Relaxed structures from a DFT study of these cases:
- bis(cyclopentadienyl)dihydridomolybdenum adsorbed on a full inhibitor layer of (dimethylamino)trimethylsilane (bound by SiMe3(NMe2) → SiC5H14N* + ½ H2; 2.0 per nm²) on bare W(110)
- the reaction MoCp2H2 → MoH(C5H5)2* + H* (MoCp2H2 = bis(cyclopentadienyl)dihydridomolybdenum) at a full inhibitor layer of (dimethylamino)trimethylsilane (bound by SiMe3(NMe2) → SiC5H14N* + ½ H2; 2.0 per nm²) on bare W(110)
- the reaction MoCp2H2 → C10H11Mo* + H* (by C-H scission; MoCp2H2 = bis(cyclopentadienyl)dihydridomolybdenum) at a full inhibitor layer of (dimethylamino)trimethylsilane (bound by SiMe3(NMe2) → SiC5H14N* + ½ H2; 2.0 per nm²) on bare W(110)
- the reaction [C5H14NSi]* + MoCp2H2 → H* + [C5H14NSi]MoH(C5H5)2* (MoCp2H2 = bis(cyclopentadienyl)dihydridomolybdenum) at a full inhibitor layer of (dimethylamino)trimethylsilane (bound by SiMe3(NMe2) → SiC5H14N* + ½ H2; 2.0 per nm²) on bare W(110)
- bis(cyclopentadienyl)dihydridomolybdenum adsorbed on a full inhibitor layer of (dimethylamino)trimethylsilane (bound by SiMe3(NMe2) → SiC5H14N* + ½ H2; 2.0 per nm²), less one molecule per cell, on bare W(110)
- the reaction MoCp2H2 → MoH(C5H5)2* + H* (MoCp2H2 = bis(cyclopentadienyl)dihydridomolybdenum) at a full inhibitor layer of (dimethylamino)trimethylsilane (bound by SiMe3(NMe2) → SiC5H14N* + ½ H2; 2.0 per nm²), less one molecule per cell, on bare W(110)

They can include metastable forms and reference structures, such as a clean host or a free molecule. Learned potentials proposed many of the starting structures, and made any amorphous part.

A slab (C25H54MoN3Si3W84), relaxed in r2SCAN+rVV10 with the first 42 atoms held:
170
Lattice="12.9382 0 0 -5.9863 11.47 0 0 0 30" pbc="T T F"
W 3.862 0.273 6
W 11.586 0.819 6
W 6.373 1.365 6
W 1.159 1.912 6
W 8.883 2.458 6
W 3.669 3.004 6
W -1.545 3.55 6
W 6.179 4.096 6
W 0.965 4.643 6
W 8.69 5.189 6
W 3.476 5.735 6
W -1.738 6.281 6
W 5.986 6.827 6
W 0.772 7.374 6
W 8.497 7.92 6
W 3.283 8.466 6
W -1.931 9.012 6
W 5.793 9.558 6
W 0.579 10.104 6
W -4.635 10.651 6
W 3.09 11.197 6
W 0 0 8.235
W 7.724 0.546 8.235
W 2.51 1.092 8.235
W 10.235 1.639 8.235
W 5.021 2.185 8.235
W -0.193 2.731 8.235
W 7.531 3.277 8.235
W 2.317 3.823 8.235
W 10.042 4.37 8.235
W 4.828 4.916 8.235
W -0.386 5.462 8.235
W 7.338 6.008 8.235
W 2.124 6.554 8.235
W -3.09 7.101 8.235
W 4.635 7.647 8.235
W -0.579 8.193 8.235
W 7.145 8.739 8.235
W 1.931 9.285 8.235
W -3.283 9.832 8.235
W 4.441 10.378 8.235
W -0.772 10.924 8.235
W 5.806 9.547 10.443
W 3.867 0.269 10.476
W 11.585 0.823 10.468
W 6.368 1.378 10.466
W 1.167 1.917 10.478
W 8.883 2.459 10.487
W 3.669 2.985 10.469
W -1.541 3.552 10.466
W 6.184 4.114 10.473
W 0.956 4.641 10.472
W 8.684 5.183 10.489
W 3.473 5.726 10.461
W -1.744 6.266 10.482
W 5.983 6.83 10.469
W 0.775 7.386 10.48
W 8.49 7.907 10.476
W 3.283 8.471 10.475
W -1.933 9.015 10.467
W 0.583 10.11 10.487
W -4.622 10.669 10.477
W 3.072 11.185 10.472
W 0.027 0.03 12.609
W 10.271 1.649 12.613
W 5.059 2.177 12.604
W 2.296 3.867 12.624
W 4.788 4.924 12.606
W -0.403 5.464 12.647
W 2.127 6.584 12.617
W -3.109 7.084 12.624
W 4.598 7.671 12.602
W -0.591 8.182 12.623
W 7.134 8.771 12.605
W -3.274 9.821 12.616
W 4.439 10.355 12.615
W -0.747 10.918 12.618
W 7.764 0.51 12.672
W -0.189 2.708 12.674
W 7.551 3.259 12.663
W 9.986 4.378 12.729
W 7.303 6.06 12.738
W 2.511 1.088 12.768
W 1.887 9.238 12.807
C 9.419 0.26 14.308
C 0.747 3.627 14.497
H 4.25 10.897 14.493
C 8.918 3.773 14.647
H 1.807 4.08 14.587
H 7.878 3.294 14.705
H 9.974 1.119 14.771
H 0.184 4.445 14.993
H 4.59 1.699 15.109
N 7.183 6.099 15.146
N 2.512 1.327 15.156
H 9.508 3.022 15.187
H 5.084 5.85 15.154
H -2.739 7.23 15.175
N 1.883 9.328 15.177
H 12.391 0.217 15.295
H 6.208 7.965 15.316
H 7.975 8.063 15.308
H 3.61 3.142 15.37
H 5.997 4.348 15.389
H 2.477 7.316 15.417
H 0.23 8.03 15.36
H 3.812 8.476 15.44
H -0.199 9.741 15.356
H -4.216 10.829 15.462
H -2.457 10.984 15.507
H 6.048 0.492 15.566
C 3.698 2.086 15.62
C 5.968 5.409 15.641
Si 0.998 2.198 15.693
Si 8.674 5.254 15.733
C 7.126 7.482 15.672
C 0.533 9.021 15.722
Si 2.363 11.019 15.677
C 2.786 8.306 15.77
C -3.396 11.462 15.803
H -1.931 5.928 16.017
C -2.874 6.479 15.966
C -0.357 0.969 16.067
H 11.652 1.529 16.21
C 6.887 0.544 16.254
H 7.186 1.594 16.323
H 3.842 1.967 16.702
H 5.863 5.529 16.728
H 7.12 7.486 16.773
H 0.545 9.007 16.821
H 2.566 0.084 16.898
H -3.013 7.017 16.909
H 2.731 8.334 16.865
H -0.131 0.457 17.009
H 0.116 6.426 17.012
H 4.406 10.379 17.011
H 6.575 0.207 17.247
C 3.455 10.879 17.2
H 2.082 3.77 17.345
C 1.366 2.947 17.382
H 7.554 3.869 17.524
C 8.336 4.631 17.487
H -1.912 9.22 17.473
H 9.666 0.421 17.552
H 0.438 3.351 17.797
H 9.251 4.167 17.869
H 2.943 10.358 18.014
H 1.737 2.202 18.093
C 0.181 6.26 18.076
H 8.06 5.429 18.183
H 2.297 6.791 18.537
C -1.838 9.169 18.548
H -1.848 5.49 18.628
C -0.847 5.749 18.934
C 1.344 6.419 18.878
H -0.413 10.812 19.038
H -3.242 7.513 19.108
H 0.911 8.748 19.062
C -2.54 8.271 19.417
C -1.068 10.027 19.378
Mo -0.365 7.81 19.647
C 1.045 6.023 20.203
C -0.312 5.61 20.257
C -1.277 9.664 20.73
C -2.187 8.572 20.773
H 1.726 6.055 21.037
H 0.537 8.181 21.018
H -0.826 5.229 21.124
H -0.809 10.127 21.583
H -2.575 8.101 21.661

A slab (C25H54MoN3Si3W84), relaxed in r2SCAN+rVV10 with the first 42 atoms held:
170
Lattice="12.9382 0 0 -5.9863 11.47 0 0 0 30" pbc="T T F"
W 3.862 0.273 6
W 11.586 0.819 6
W 6.373 1.365 6
W 1.159 1.912 6
W 8.883 2.458 6
W 3.669 3.004 6
W -1.545 3.55 6
W 6.179 4.096 6
W 0.965 4.643 6
W 8.69 5.189 6
W 3.476 5.735 6
W -1.738 6.281 6
W 5.986 6.827 6
W 0.772 7.374 6
W 8.497 7.92 6
W 3.283 8.466 6
W -1.931 9.012 6
W 5.793 9.558 6
W 0.579 10.104 6
W -4.635 10.651 6
W 3.09 11.197 6
W 0 0 8.235
W 7.724 0.546 8.235
W 2.51 1.092 8.235
W 10.235 1.639 8.235
W 5.021 2.185 8.235
W -0.193 2.731 8.235
W 7.531 3.277 8.235
W 2.317 3.823 8.235
W 10.042 4.37 8.235
W 4.828 4.916 8.235
W -0.386 5.462 8.235
W 7.338 6.008 8.235
W 2.124 6.554 8.235
W -3.09 7.101 8.235
W 4.635 7.647 8.235
W -0.579 8.193 8.235
W 7.145 8.739 8.235
W 1.931 9.285 8.235
W -3.283 9.832 8.235
W 4.441 10.378 8.235
W -0.772 10.924 8.235
W 5.806 9.547 10.444
W 3.865 0.269 10.478
W 11.582 0.821 10.466
W 6.366 1.377 10.466
W 1.168 1.917 10.477
W 8.881 2.457 10.486
W 3.671 2.984 10.464
W -1.541 3.555 10.468
W 6.185 4.115 10.471
W 0.956 4.643 10.468
W 8.685 5.183 10.49
W 3.476 5.728 10.459
W -1.745 6.268 10.479
W 5.986 6.831 10.47
W 0.773 7.385 10.482
W 8.491 7.907 10.478
W 3.283 8.471 10.475
W -1.932 9.017 10.469
W 0.581 10.11 10.488
W -4.622 10.67 10.479
W 3.07 11.184 10.472
W 0.024 0.029 12.609
W 10.263 1.644 12.613
W 5.053 2.176 12.6
W 2.304 3.871 12.607
W 4.795 4.927 12.603
W 2.138 6.59 12.614
W -3.1 7.081 12.619
W 4.606 7.67 12.605
W -0.588 8.179 12.625
W 7.136 8.77 12.607
W -3.275 9.827 12.621
W 4.44 10.355 12.616
W -0.753 10.92 12.628
W 7.758 0.503 12.67
W -0.199 2.706 12.658
W 7.547 3.256 12.659
W 9.985 4.373 12.728
W -0.396 5.451 12.661
W 7.312 6.06 12.746
W 2.495 1.101 12.782
W 1.89 9.233 12.812
C 9.398 0.259 14.308
C 0.7 3.754 14.415
H 1.779 4.175 14.526
H 4.216 10.89 14.503
C 8.916 3.736 14.635
H 7.867 3.275 14.694
H 9.952 1.11 14.782
H 0.156 4.603 14.895
N 2.425 1.432 15.17
H 4.519 1.707 15.193
H 9.493 2.971 15.171
H 5.129 5.911 15.191
N 7.233 6.096 15.16
H -2.64 7.135 15.235
N 1.927 9.303 15.186
H 6.322 7.994 15.337
H 8.092 8.031 15.338
H -0.185 9.528 15.347
H 12.28 0.396 15.375
H 3.599 3.202 15.354
H 5.996 4.38 15.397
H 2.675 7.342 15.411
H 3.919 8.598 15.426
H 0.405 7.872 15.463
H -4.372 10.962 15.497
H 5.903 0.275 15.568
H -2.612 11.069 15.591
C 3.63 2.154 15.652
Si 0.924 2.357 15.661
Si 8.702 5.204 15.741
C 6.002 5.439 15.663
C 7.222 7.478 15.694
Si 2.308 11.023 15.66
C 2.441 0.11 15.848
C 2.911 8.351 15.765
C 0.611 8.907 15.758
H -1.877 5.757 15.99
C -2.792 6.359 15.994
C -0.457 1.182 16.107
C 6.765 0.465 16.204
H 6.956 1.542 16.172
H 11.565 1.772 16.214
H 3.722 2.077 16.743
H 5.916 5.547 16.752
H 7.209 7.475 16.795
H 2.388 0.227 16.939
H 2.871 8.37 16.861
H 0.612 8.979 16.855
H -2.875 6.847 16.969
H -0.244 0.723 17.079
H -2.349 9.147 17.102
H 4.35 10.526 17.063
H 6.537 0.18 17.237
H 2.032 4.014 17.212
C 3.367 10.976 17.214
C 1.298 3.21 17.301
H -0.076 6.563 17.404
H 9.512 0.538 17.544
H 7.569 3.798 17.51
C 8.346 4.566 17.484
H 0.371 3.659 17.672
H 9.263 4.109 17.871
H 2.862 10.451 18.03
H 1.645 2.514 18.07
H 8.058 5.357 18.184
C -2.409 9.301 18.168
C -0.088 6.61 18.481
H -1.243 11.172 18.469
H -3.7 7.613 18.887
C -1.846 10.385 18.892
H -2.06 5.702 19.033
H 1.896 7.5 18.969
H 0.273 9.332 19.039
C -3.122 8.494 19.116
C -1.131 6.151 19.35
C 0.966 7.077 19.312
Mo -0.959 8.358 19.657
C -2.188 10.25 20.258
C -2.978 9.078 20.417
C -0.717 6.351 20.707
C 0.584 6.921 20.665
H -0.278 9.086 21.009
H -1.882 10.914 21.05
H -3.429 8.735 21.333
H 1.173 7.205 21.521
H -1.261 6.076 21.596

A slab (C25H54MoN3Si3W84), relaxed in r2SCAN+rVV10 with the first 42 atoms held:
170
Lattice="12.9382 0 0 -5.9863 11.47 0 0 0 30" pbc="T T F"
W 3.862 0.273 6
W 11.586 0.819 6
W 6.373 1.365 6
W 1.159 1.912 6
W 8.883 2.458 6
W 3.669 3.004 6
W -1.545 3.55 6
W 6.179 4.096 6
W 0.965 4.643 6
W 8.69 5.189 6
W 3.476 5.735 6
W -1.738 6.281 6
W 5.986 6.827 6
W 0.772 7.374 6
W 8.497 7.92 6
W 3.283 8.466 6
W -1.931 9.012 6
W 5.793 9.558 6
W 0.579 10.104 6
W -4.635 10.651 6
W 3.09 11.197 6
W 0 0 8.235
W 7.724 0.546 8.235
W 2.51 1.092 8.235
W 10.235 1.639 8.235
W 5.021 2.185 8.235
W -0.193 2.731 8.235
W 7.531 3.277 8.235
W 2.317 3.823 8.235
W 10.042 4.37 8.235
W 4.828 4.916 8.235
W -0.386 5.462 8.235
W 7.338 6.008 8.235
W 2.124 6.554 8.235
W -3.09 7.101 8.235
W 4.635 7.647 8.235
W -0.579 8.193 8.235
W 7.145 8.739 8.235
W 1.931 9.285 8.235
W -3.283 9.832 8.235
W 4.441 10.378 8.235
W -0.772 10.924 8.235
W -1.544 3.555 10.447
W 3.483 5.707 10.447
W 5.794 9.564 10.45
W 3.868 0.27 10.457
W 11.585 0.829 10.481
W 6.374 1.37 10.459
W 1.156 1.913 10.477
W 8.876 2.458 10.495
W 3.666 2.988 10.468
W 6.2 4.116 10.496
W 0.959 4.638 10.482
W 8.687 5.193 10.468
W -1.734 6.29 10.487
W 5.98 6.826 10.483
W 0.775 7.379 10.478
W 8.476 7.9 10.477
W 3.278 8.464 10.485
W -1.945 9.019 10.458
W 0.583 10.103 10.489
W -4.629 10.667 10.476
W 3.078 11.201 10.491
W 10.285 1.69 12.63
W 5.077 2.167 12.611
W 2.291 3.813 12.645
W 10.045 4.431 12.641
W 4.769 4.87 12.605
W -3.158 7.143 12.608
W 4.616 7.675 12.586
W 7.129 8.768 12.59
W -3.297 9.834 12.597
W 4.393 10.37 12.637
W -0.716 10.93 12.57
W 0.015 0.027 12.654
W 7.783 0.544 12.748
W 2.562 1.062 12.697
W -0.181 2.735 12.698
W 7.529 3.26 12.661
W -0.429 5.505 12.666
W 2.132 6.532 12.655
W -0.639 8.213 12.762
W 1.86 9.249 12.763
W 7.283 6.031 12.861
H 2.763 7.86 13.916
H 1.067 5.75 14.029
C 9.402 0.404 14.429
C 8.503 4.518 14.406
H -1.797 8.513 14.436
H 10.268 1.176 14.529
C 0.853 3.191 14.626
H 9.613 4.333 14.625
H 3.969 10.872 14.6
H 6.531 10.952 14.564
H 8.029 3.512 14.694
H 1.903 3.628 14.711
H 4.574 5.319 14.71
Mo 1.017 7.44 14.91
N 2.68 0.968 15.045
H -3.791 10.365 15.038
H 4.71 1.515 15.099
N 6.47 6.197 15.114
H 5.031 7.748 15.08
H 0.276 3.943 15.18
C -0.94 8.316 15.168
H 5.848 4.172 15.262
H 2.931 5.941 15.277
H 6.708 8.284 15.294
H 0.122 10.289 15.291
H -2.067 10.76 15.281
C 12.805 0.166 15.419
C 5.447 5.175 15.391
Si 1.064 1.588 15.54
H 3.594 2.848 15.483
H -3.639 7.806 15.535
C -3.086 11.058 15.522
C 3.775 1.782 15.616
C 5.989 7.505 15.562
H 6.737 1.895 15.71
C -0.063 9.318 15.723
H 11.848 0.54 15.776
Si 8.005 5.656 15.82
H -1.461 6.256 15.898
C -0.904 7.167 16.046
Si 8.838 0.743 16.234
H 9.823 3.066 16.234
C 2.522 6.212 16.246
H 7.165 10.898 16.154
C 8.952 7.166 16.345
H 5.018 5.293 16.393
H 4.905 10.069 16.406
H 6.383 0.356 16.488
C 7.055 1.213 16.501
H 5.811 7.509 16.645
H -3.217 10.983 16.612
H 3.906 1.567 16.684
H 3.54 8.151 16.692
H 10.942 1.915 16.938
C 9.884 2.179 16.866
H 1.634 4.248 16.859
C 0.55 8.76 16.856
H -3.151 6.908 16.992
H 8.252 7.744 16.958
C 3.142 7.223 17.066
C 0.016 7.456 17.067
C 2.12 5.161 17.152
H 7.155 3.821 17.328
N 3.167 10.853 17.296
C 1.094 1.836 17.416
C 7.662 4.778 17.437
H 1.337 9.216 17.429
C 4.521 10.337 17.392
H 6.94 1.712 17.467
H 0.205 2.393 17.728
H 1.958 2.397 17.775
H 0.343 6.777 17.839
H 1.073 0.876 17.94
H 9.548 2.453 17.87
H 5.224 11.053 17.854
H 8.593 4.61 17.983
H 4.531 9.434 18.01
H 7.032 5.423 18.059
C 2.444 5.538 18.436
C 3.064 6.83 18.386
C 2.592 10.958 18.634
H 1.548 11.265 18.59
H 2.632 9.98 19.128
H 3.399 7.398 19.245
H 9.12 0.201 19.276
H 2.248 4.97 19.336

A slab (C25H54MoN3Si3W84), relaxed in r2SCAN+rVV10 with the first 42 atoms held:
170
Lattice="12.9382 0 0 -5.9863 11.47 0 0 0 30" pbc="T T F"
W 3.862 0.273 6
W 11.586 0.819 6
W 6.373 1.365 6
W 1.159 1.912 6
W 8.883 2.458 6
W 3.669 3.004 6
W -1.545 3.55 6
W 6.179 4.096 6
W 0.965 4.643 6
W 8.69 5.189 6
W 3.476 5.735 6
W -1.738 6.281 6
W 5.986 6.827 6
W 0.772 7.374 6
W 8.497 7.92 6
W 3.283 8.466 6
W -1.931 9.012 6
W 5.793 9.558 6
W 0.579 10.104 6
W -4.635 10.651 6
W 3.09 11.197 6
W 0 0 8.235
W 7.724 0.546 8.235
W 2.51 1.092 8.235
W 10.235 1.639 8.235
W 5.021 2.185 8.235
W -0.193 2.731 8.235
W 7.531 3.277 8.235
W 2.317 3.823 8.235
W 10.042 4.37 8.235
W 4.828 4.916 8.235
W -0.386 5.462 8.235
W 7.338 6.008 8.235
W 2.124 6.554 8.235
W -3.09 7.101 8.235
W 4.635 7.647 8.235
W -0.579 8.193 8.235
W 7.145 8.739 8.235
W 1.931 9.285 8.235
W -3.283 9.832 8.235
W 4.441 10.378 8.235
W -0.772 10.924 8.235
W -1.942 9.021 10.444
W 5.799 9.548 10.447
W 3.873 0.274 10.465
W 11.591 0.822 10.479
W 6.377 1.381 10.473
W 1.165 1.918 10.48
W 8.873 2.452 10.494
W 3.665 2.987 10.471
W -1.55 3.547 10.453
W 6.182 4.108 10.486
W 0.96 4.644 10.497
W 8.679 5.183 10.483
W 3.468 5.715 10.466
W -1.741 6.282 10.479
W 5.986 6.824 10.472
W 0.764 7.361 10.47
W 8.492 7.903 10.47
W 3.272 8.457 10.485
W 0.586 10.113 10.481
W -4.628 10.668 10.472
W 3.086 11.203 10.477
W 0.023 0.005 12.616
W 10.305 1.654 12.621
W 5.073 2.184 12.619
W 4.803 4.89 12.594
W -3.088 7.105 12.618
W 4.613 7.674 12.581
W 7.137 8.778 12.601
W 1.893 9.29 12.635
W -3.272 9.81 12.586
W 4.402 10.347 12.646
W -0.719 10.938 12.587
W 2.555 1.048 12.705
W -0.178 2.7 12.719
W 7.545 3.296 12.711
W 2.31 3.8 12.667
W 10.023 4.386 12.658
W -0.435 5.468 12.664
W -0.601 8.215 12.693
W 7.802 0.546 12.75
W 7.289 6.085 12.75
W 2.119 6.565 12.788
H 1.293 5.156 13.603
H 3.196 6.93 14.327
C 9.496 0.366 14.417
H -0.095 8.894 14.409
H 4.169 10.883 14.534
H 10.307 1.188 14.562
C 0.897 3.143 14.635
C 8.589 3.952 14.624
H 1.985 3.514 14.65
H 9.685 4.215 14.715
H -2.984 6.781 14.81
H 4.771 1.415 15.05
H 8.568 2.921 15.012
Mo 0.136 7.177 14.962
H 5.054 7.341 15.013
H 6.651 11.162 14.983
N 2.715 0.964 15.091
H 4.983 5.552 15.091
N 6.938 6.41 15.121
H 6.951 8.522 15.051
H -3.822 10.385 15.142
H 0.428 3.965 15.188
C 2.354 6.829 15.176
H -2.073 10.721 15.229
H 3.726 2.807 15.403
H -1.493 4.682 15.514
C 5.504 6.441 15.457
C -2.113 6.833 15.467
H 8.516 7.809 15.487
H 2.223 9.046 15.49
C 3.865 1.744 15.588
C 7.447 7.709 15.614
C -3.061 11.055 15.562
Si 1.171 1.674 15.711
H 5.764 3.402 15.717
H 4.901 9.54 15.706
C -0.063 0.306 15.869
Si 7.676 4.94 15.903
C -1.363 5.689 15.876
C 2.106 8.054 15.913
H 6.634 1.011 15.981
H 2.783 4.779 15.962
H 0.798 10.733 16.142
H 11.927 0.703 16.239
C 2.594 5.82 16.175
H -2.084 8.937 16.192
Si 8.993 0.376 16.267
C -1.717 7.929 16.274
H 10.314 2.522 16.402
C 7.151 0.22 16.526
H 5.348 6.508 16.542
C 6.309 3.842 16.552
H -5.674 11.081 16.626
H 4.032 1.574 16.66
H 7.186 7.854 16.671
H -3.1 10.998 16.662
C 4.777 9.596 16.79
C -0.53 6.094 16.954
C 9.631 1.975 17.059
H 6.75 3.026 17.129
H 4.48 8.6 17.139
H 5.606 4.365 17.203
C -0.751 7.47 17.193
H 5.756 9.823 17.235
N 3.789 10.575 17.165
H 8.836 2.661 17.347
H 9.248 6.386 17.285
C 2.257 7.763 17.296
C 8.593 5.53 17.432
C 2.56 6.409 17.443
C 1.432 2.244 17.488
H 0.173 5.466 17.475
H 6.885 0.297 17.585
H 2.134 3.077 17.572
H 9.203 4.723 17.843
H 0.47 2.589 17.882
H -0.237 8.077 17.92
H 10.186 1.726 17.967
H 1.777 1.44 18.146
H 2.147 8.485 18.091
H 7.852 5.797 18.193
H 2.676 5.886 18.384
C 3.716 10.696 18.609
H 2.886 11.334 18.919
H 4.641 11.117 19.037
H 3.57 9.712 19.072

A slab (C25H54MoN3Si3W84), relaxed in r2SCAN+rVV10 with the first 42 atoms held:
170
Lattice="12.9382 0 0 -5.9863 11.47 0 0 0 30" pbc="T T F"
W 3.862 0.273 6
W 11.586 0.819 6
W 6.373 1.365 6
W 1.159 1.912 6
W 8.883 2.458 6
W 3.669 3.004 6
W -1.545 3.55 6
W 6.179 4.096 6
W 0.965 4.643 6
W 8.69 5.189 6
W 3.476 5.735 6
W -1.738 6.281 6
W 5.986 6.827 6
W 0.772 7.374 6
W 8.497 7.92 6
W 3.283 8.466 6
W -1.931 9.012 6
W 5.793 9.558 6
W 0.579 10.104 6
W -4.635 10.651 6
W 3.09 11.197 6
W 0 0 8.235
W 7.724 0.546 8.235
W 2.51 1.092 8.235
W 10.235 1.639 8.235
W 5.021 2.185 8.235
W -0.193 2.731 8.235
W 7.531 3.277 8.235
W 2.317 3.823 8.235
W 10.042 4.37 8.235
W 4.828 4.916 8.235
W -0.386 5.462 8.235
W 7.338 6.008 8.235
W 2.124 6.554 8.235
W -3.09 7.101 8.235
W 4.635 7.647 8.235
W -0.579 8.193 8.235
W 7.145 8.739 8.235
W 1.931 9.285 8.235
W -3.283 9.832 8.235
W 4.441 10.378 8.235
W -0.772 10.924 8.235
W -1.549 3.546 10.449
W -1.942 9.022 10.438
W 3.869 0.271 10.459
W 11.583 0.823 10.484
W 6.37 1.369 10.458
W 1.159 1.916 10.478
W 8.876 2.451 10.488
W 3.663 2.986 10.465
W 6.191 4.121 10.49
W 0.961 4.649 10.494
W 8.677 5.191 10.483
W 3.476 5.716 10.47
W -1.738 6.284 10.476
W 5.985 6.829 10.479
W 0.77 7.363 10.471
W 8.487 7.9 10.482
W 3.275 8.455 10.498
W 5.8 9.553 10.454
W 0.587 10.11 10.483
W -4.634 10.669 10.471
W 3.085 11.2 10.486
W 0.011 0.016 12.63
W 10.278 1.669 12.646
W 5.055 2.177 12.606
W 7.509 3.249 12.643
W 10.027 4.402 12.642
W 4.813 4.885 12.606
W -3.063 7.136 12.611
W 4.646 7.655 12.597
W 7.155 8.776 12.593
W -3.268 9.818 12.583
W 4.394 10.344 12.647
W -0.728 10.932 12.582
W 7.784 0.545 12.743
W 2.545 1.05 12.698
W -0.2 2.709 12.706
W 2.304 3.798 12.655
W -0.433 5.485 12.669
W -0.59 8.209 12.691
W 1.887 9.277 12.66
W 2.135 6.558 12.789
W 7.312 6.025 12.851
H 1.294 5.158 13.599
H 3.257 6.795 14.318
H 0.208 8.914 14.289
C 9.449 0.341 14.419
C 8.323 4.477 14.397
H 10.269 1.149 14.578
C 0.861 3.157 14.616
H 7.959 3.41 14.632
H 1.95 3.515 14.631
H 9.441 4.409 14.627
H 4.066 10.831 14.577
H -2.912 7.017 14.845
H 6.599 11.135 14.825
H 4.716 1.507 15.039
Mo 0.227 7.174 14.958
H 5.071 7.883 15.003
N 2.684 0.988 15.077
H 7.132 8.945 15.101
H -3.814 10.403 15.138
H 0.396 3.977 15.176
C 2.42 6.749 15.175
H -2.076 10.77 15.221
H 4.919 6.12 15.296
N 6.892 6.861 15.276
H 3.638 2.859 15.411
H -1.564 4.796 15.514
C -2.034 6.983 15.489
H 6.527 1.277 15.566
C 3.806 1.799 15.584
C 5.467 7.017 15.565
H 8.608 8.086 15.572
H 2.414 8.968 15.552
C -3.068 11.087 15.558
C -0.124 0.291 15.713
Si 1.116 1.661 15.653
H 5.555 3.884 15.652
C 7.533 8.11 15.702
H 2.742 4.659 15.909
Si 7.549 5.323 15.885
C -1.359 5.79 15.882
C 2.281 7.968 15.947
H 11.859 0.718 16.021
H 0.49 11.037 15.995
H 9.521 2.922 16.107
C 2.614 5.701 16.147
Si 8.743 0.526 16.185
H -1.839 9.082 16.217
H 4.906 9.926 16.241
C 6.889 0.539 16.281
C -1.546 8.05 16.289
C 6.166 4.23 16.488
H 7.134 11.052 16.488
H 5.29 7.229 16.628
H 3.978 1.619 16.653
H -3.105 11.035 16.658
H 7.298 8.332 16.754
C 9.434 2.142 16.863
C -0.48 6.134 16.947
H 6.598 3.35 16.973
H 5.523 4.738 17.211
C -0.603 7.521 17.194
H 6.52 0.81 17.274
H 10.437 1.972 17.268
H 9.273 6.553 17.275
C 2.439 7.634 17.315
C 4.569 10.101 17.264
N 3.269 10.732 17.284
C 8.63 5.681 17.37
C 2.647 6.258 17.426
C 1.303 2.17 17.458
H 0.189 5.459 17.454
H 1.998 3.001 17.593
H 9.267 4.83 17.616
H 8.819 2.521 17.684
H 0.326 2.506 17.824
H 4.514 9.127 17.763
H 5.335 10.696 17.786
H -0.034 8.089 17.913
H 1.622 1.347 18.105
H 2.384 8.34 18.13
H 7.959 5.846 18.219
H 2.75 5.705 18.352
C 2.854 10.951 18.662
H 1.824 11.301 18.716
H 9.479 0.213 19.185
H 2.919 10.016 19.23
